Relaxed point defects in Al6Zn2Cu3Li3S14 (C222)

Each is one defect in a periodic cell, named by the atoms that it adds and removes. Nearby atoms may have rearranged, and its site needn't be the most stable one. Unless it was free, the lattice is the bulk crystal's, which may come from another functional.

P in place of one S atom (Al24Cu12Li12PS55Zn8, charge +1), relaxed in r2SCAN:
112
Lattice="0 -10.5623 0 0 -5.2811 10.5293 -19.1339 2.6406 0" pbc="T T T"
Al -16.431 -7.89 0.01
Li -5.472 -7.92 0.004
Li -13.665 -5.276 0.01
Al -2.748 -5.271 0.006
Al -10.998 -2.639 0
Li -5.475 -2.634 0.002
Cu -0.021 -2.626 0.002
Li -13.648 0.044 0.039
Al -8.132 -0.001 0.003
Al -2.74 0.004 0.007
S -4.035 -9.252 1.348
S -9.562 -9.241 1.261
S -12.225 -6.669 1.308
S -1.431 -6.611 1.288
S -17.764 -6.544 1.253
S -6.876 -6.524 1.324
S -9.557 -3.955 1.25
S -4.048 -3.972 1.347
S -15.123 -3.915 1.324
S -12.259 -1.389 1.323
S -17.704 -1.251 1.285
S -1.427 -1.337 1.296
S -6.874 -1.243 1.329
S -15.112 -9.147 1.429
Cu -5.437 -10.554 2.635
Li -0.001 -10.557 2.643
Zn -8.107 -7.918 2.632
Al -2.723 -7.915 2.637
Zn -10.993 -5.27 2.628
Cu -5.44 -5.281 2.636
Al -16.458 -5.248 2.618
Li -0.019 -5.241 2.611
Cu -13.721 -2.64 2.622
Zn -8.105 -2.642 2.631
Al -2.735 -2.634 2.635
Zn -10.997 -0.015 2.626
Cu -13.685 -7.857 2.689
Al -16.441 0.009 2.69
S -4.035 -11.853 3.927
S -6.876 -9.308 3.943
P -15.123 -6.672 3.874
S -4.043 -6.584 3.924
S -6.878 -4.036 3.943
S -12.237 -3.866 3.921
S -15.099 -1.333 3.936
S -17.764 -9.293 4.027
S -12.227 -9.183 3.951
S -1.422 -9.209 3.983
S -9.567 -6.603 4.006
S -17.763 -3.955 3.974
S -1.439 -3.935 3.978
S -9.551 -1.316 4.007
Li -13.528 -5.297 5.246
Al -8.124 -10.56 5.269
Al -2.732 -10.556 5.27
Li -13.66 -10.544 5.287
Al -16.446 -7.928 5.309
Al -10.976 -7.926 5.278
Li -5.471 -7.92 5.271
Cu -0.014 -7.908 5.28
Al -8.138 -5.28 5.266
Al -2.745 -5.282 5.267
Cu -0.033 -2.683 5.299
Al -16.423 -2.644 5.251
Al -10.983 -2.632 5.261
Li -5.47 -2.637 5.257
S -9.559 -9.25 6.532
S -9.566 -3.958 6.526
S -12.259 -11.963 6.585
S -1.433 -11.911 6.563
S -6.87 -11.813 6.588
S -4.036 -9.256 6.612
S -15.121 -9.232 6.645
S -12.236 -6.69 6.612
S -17.756 -6.566 6.589
S -1.433 -6.621 6.559
S -6.879 -6.523 6.591
S -15.1 -3.989 6.551
S -4.048 -3.979 6.603
S -17.713 -1.313 6.573
Zn -8.104 -13.205 7.896
Al -2.744 -13.202 7.899
Al -16.424 -10.569 7.92
Zn -11.023 -10.567 7.899
Cu -5.439 -10.558 7.897
Li -0.037 -10.566 7.92
Cu -13.719 -7.924 7.911
Zn -8.108 -7.921 7.898
Al -2.731 -7.916 7.904
Al -16.421 -5.283 7.896
Zn -11.001 -5.283 7.91
Cu -5.44 -5.282 7.898
Li -0.014 -5.293 7.912
Cu -13.737 -2.674 7.858
S -1.435 -14.497 9.236
S -15.095 -11.926 9.184
S -4.044 -11.858 9.194
S -6.873 -9.311 9.207
S -12.258 -9.174 9.213
S -15.083 -6.581 9.196
S -4.04 -6.577 9.195
S -6.874 -4.037 9.208
S -12.257 -3.885 9.2
S -9.561 -11.881 9.262
S -17.715 -9.249 9.25
S -1.43 -9.205 9.256
S -9.56 -6.607 9.276
S -17.702 -3.984 9.256
Al -10.977 -13.208 10.514
Cu -0.039 -13.174 10.499
Al -8.131 -10.562 10.524
Al -16.403 -7.885 10.522

P in place of one S atom (Al54Cu27Li27PS125Zn18, charge -1), relaxed in r2SCAN:
252
Lattice="0 0 -15.7939 0 15.8434 0 19.1339 7.9217 0" pbc="T T T"
Al 8.148 5.271 -15.792
Li 5.48 13.205 -15.79
Al 10.991 13.211 -15.792
Al 8.126 15.842 -15.774
Al 11.009 18.484 -15.774
Li 13.653 21.122 -15.791
S 1.423 1.347 -14.51
S 4.029 3.987 -14.455
S 9.563 3.964 -14.547
S 6.881 6.536 -14.488
S 1.413 6.627 -14.51
S 12.249 6.674 -14.472
S 9.566 9.24 -14.537
S 15.106 9.222 -14.451
S 4.028 9.263 -14.451
S 6.886 11.808 -14.473
S 1.417 11.907 -14.506
S 12.252 11.945 -14.485
S 17.719 11.857 -14.51
S 9.571 14.514 -14.549
S 15.105 14.497 -14.454
S 6.854 17.112 -14.5
S 17.71 17.138 -14.51
S 12.279 17.214 -14.498
S 15.101 19.784 -14.45
S 17.717 22.42 -14.507
S 4.032 14.544 -14.449
Al 2.729 2.638 -13.162
Zn 11.023 5.249 -13.161
Li 0 5.281 -13.16
Cu 5.426 5.301 -13.173
Al 2.713 7.924 -13.163
Zn 8.119 7.907 -13.158
Cu 13.696 7.922 -13.166
Cu 5.437 10.563 -13.165
Zn 11.011 10.575 -13.158
Al 16.42 10.559 -13.163
Al 2.725 13.203 -13.164
Zn 8.108 13.235 -13.16
Cu 13.707 13.181 -13.173
Li 0.008 15.84 -13.165
Cu 5.458 15.841 -13.166
Al 16.405 15.845 -13.161
Cu 13.675 18.486 -13.167
Li 19.126 18.486 -13.164
Al 16.409 21.124 -13.165
Zn 10.981 15.908 -13.091
Zn 8.149 18.418 -13.089
S 6.861 4.06 -11.873
S 4.022 6.591 -11.876
S 15.108 6.629 -11.874
S 12.25 9.171 -11.858
S 6.883 9.313 -11.856
S 4.026 11.855 -11.873
S 15.11 11.892 -11.875
S 12.271 14.423 -11.874
S 4.037 17.141 -11.877
S 15.096 17.185 -11.878
S 1.424 3.936 -11.819
S 9.569 6.595 -11.787
S 1.41 9.218 -11.818
S 17.725 9.266 -11.819
S 9.564 11.892 -11.787
S 1.423 14.495 -11.816
S 17.71 14.548 -11.818
S 6.84 14.561 -11.829
P 9.568 17.165 -11.809
S 12.294 19.767 -11.832
S 17.71 19.832 -11.817
Al 8.141 15.87 -10.564
Al 10.996 18.458 -10.564
Cu 0.005 2.643 -10.528
Li 5.5 2.64 -10.537
Al 2.734 5.28 -10.53
Al 8.129 5.262 -10.531
Li 5.477 7.921 -10.534
Al 10.996 7.916 -10.537
Al 16.41 7.924 -10.531
Al 2.725 10.559 -10.53
Al 8.141 10.566 -10.537
Li 13.657 10.561 -10.534
Cu 0 13.201 -10.531
Li 5.463 13.182 -10.512
Al 11.007 13.22 -10.53
Al 16.398 13.204 -10.531
Al 2.738 15.845 -10.533
Li 13.633 15.842 -10.538
Cu 19.128 15.842 -10.528
Al 16.394 18.483 -10.533
Li 13.67 21.145 -10.513
S 9.571 3.977 -9.266
S 9.566 9.238 -9.275
S 9.561 14.502 -9.266
S 1.423 1.346 -9.243
S 4.036 3.978 -9.191
S 6.876 6.532 -9.21
S 1.417 6.626 -9.244
S 12.253 6.687 -9.198
S 15.106 9.225 -9.189
S 4.03 9.259 -9.188
S 6.882 11.795 -9.2
S 1.414 11.905 -9.24
S 12.257 11.949 -9.208
S 17.716 11.859 -9.244
S 4.025 14.539 -9.179
S 15.097 14.506 -9.191
S 6.849 17.069 -9.188
S 17.708 17.138 -9.243
S 12.284 17.256 -9.186
S 15.108 19.79 -9.179
S 17.72 22.421 -9.241
Li 0.003 0.004 -7.898
Al 2.727 2.641 -7.9
Li 0 5.281 -7.899
Cu 5.441 5.277 -7.899
Zn 11.005 5.277 -7.909
Al 2.721 7.919 -7.901
Zn 8.115 7.913 -7.901
Cu 13.703 7.93 -7.894
Cu 5.431 10.555 -7.893
Zn 11.016 10.568 -7.903
Al 16.414 10.566 -7.901
Al 2.717 13.201 -7.896
Zn 8.126 13.205 -7.908
Cu 13.693 13.205 -7.9
Cu 5.425 15.832 -7.88
Zn 11.018 15.849 -7.939
Al 16.406 15.843 -7.9
Zn 8.113 18.476 -7.939
Cu 13.709 18.495 -7.88
Li 19.13 18.479 -7.898
Al 16.418 21.126 -7.896
S 1.42 3.936 -6.555
S 6.886 4.026 -6.593
S 4.032 6.579 -6.612
S 15.104 6.624 -6.608
S 1.419 9.214 -6.554
S 12.253 9.175 -6.586
S 6.88 9.308 -6.584
S 17.715 9.27 -6.554
S 4.029 11.86 -6.607
S 15.102 11.903 -6.613
S 1.414 14.497 -6.551
S 12.247 14.456 -6.594
S 17.714 14.548 -6.556
S 6.881 14.582 -6.579
S 4.024 17.142 -6.601
S 15.108 17.184 -6.601
S 12.253 19.746 -6.58
S 17.72 19.829 -6.551
S 9.567 6.606 -6.515
S 9.568 11.88 -6.514
S 9.567 17.165 -6.53
Cu 0 2.643 -5.268
Li 5.48 2.64 -5.27
Al 2.732 5.279 -5.268
Al 8.134 5.275 -5.269
Cu -0.002 7.92 -5.269
Li 5.472 7.919 -5.267
Al 11 7.922 -5.264
Al 16.405 7.923 -5.266
Al 2.728 10.561 -5.265
Al 8.137 10.56 -5.265
Li 13.662 10.563 -5.268
Cu 0 13.202 -5.263
Li 5.472 13.2 -5.261
Al 11.001 13.208 -5.267
Al 16.4 13.205 -5.269
Al 2.726 15.843 -5.262
Al 8.139 15.846 -5.273
Li 13.653 15.843 -5.27
Al 10.997 18.481 -5.274
Al 16.408 18.484 -5.263
Li 13.662 21.127 -5.262
S 1.413 1.346 -3.977
S 1.418 6.626 -3.982
S 9.567 9.239 -4.005
S 1.419 11.907 -3.976
S 17.714 11.859 -3.982
S 9.568 14.524 -4.01
S 17.721 17.139 -3.977
S 9.564 19.799 -4.011
S 17.715 22.42 -3.976
S 4.031 3.978 -3.925
S 6.876 6.528 -3.948
S 12.254 6.674 -3.94
S 15.103 9.223 -3.921
S 4.03 9.261 -3.922
S 6.88 11.807 -3.943
S 12.256 11.953 -3.946
S 4.03 14.543 -3.92
S 15.102 14.505 -3.924
S 6.881 17.09 -3.945
S 12.252 17.236 -3.944
S 15.105 19.785 -3.921
Al 2.72 2.64 -2.635
Li -0.001 5.281 -2.637
Cu 5.433 5.28 -2.634
Zn 11.015 5.277 -2.632
Al 2.718 7.92 -2.635
Zn 8.115 7.912 -2.632
Cu 13.7 7.922 -2.632
Li 0 10.564 -2.63
Cu 5.433 10.563 -2.632
Zn 11.014 10.569 -2.632
Al 16.415 10.563 -2.634
Al 2.723 13.203 -2.631
Zn 8.116 13.204 -2.631
Cu 13.7 13.202 -2.635
Li 0.001 15.841 -2.631
Cu 5.439 15.841 -2.631
Al 16.415 15.845 -2.635
Zn 11.009 15.857 -2.623
Zn 8.122 18.469 -2.622
Cu 13.695 18.486 -2.632
Al 16.412 21.124 -2.631
S 15.104 17.182 -1.35
S 1.416 3.936 -1.292
S 6.885 4.038 -1.334
S 4.03 6.583 -1.348
S 9.57 6.608 -1.262
S 15.101 6.62 -1.342
S 1.419 9.217 -1.288
S 12.255 9.172 -1.329
S 6.878 9.311 -1.328
S 17.715 9.266 -1.289
S 4.032 11.864 -1.341
S 9.564 11.879 -1.26
S 15.103 11.901 -1.347
S 12.249 14.446 -1.336
S 1.419 14.497 -1.288
S 17.717 14.548 -1.292
S 6.88 14.592 -1.326
S 4.029 17.144 -1.35
S 12.254 19.734 -1.327
S 17.714 19.829 -1.288
S 9.567 17.164 -1.244
Cu 0.002 2.639 -0.002
Li 5.471 2.653 -0.014
Al 2.728 5.282 -0.002
Li 5.472 7.925 -0.004
Al 11.001 7.924 -0.002
Al 16.403 7.92 0
Al 2.73 10.564 0.001
Al 8.135 10.559 -0.002
Li 13.662 10.559 -0.004
Cu 0 13.202 -0.001
Al 16.405 13.202 -0.002
Al 2.736 15.842 0
Li 13.662 15.83 -0.014
Cu 19.13 15.845 -0.002
Al 16.397 18.485 -0.001
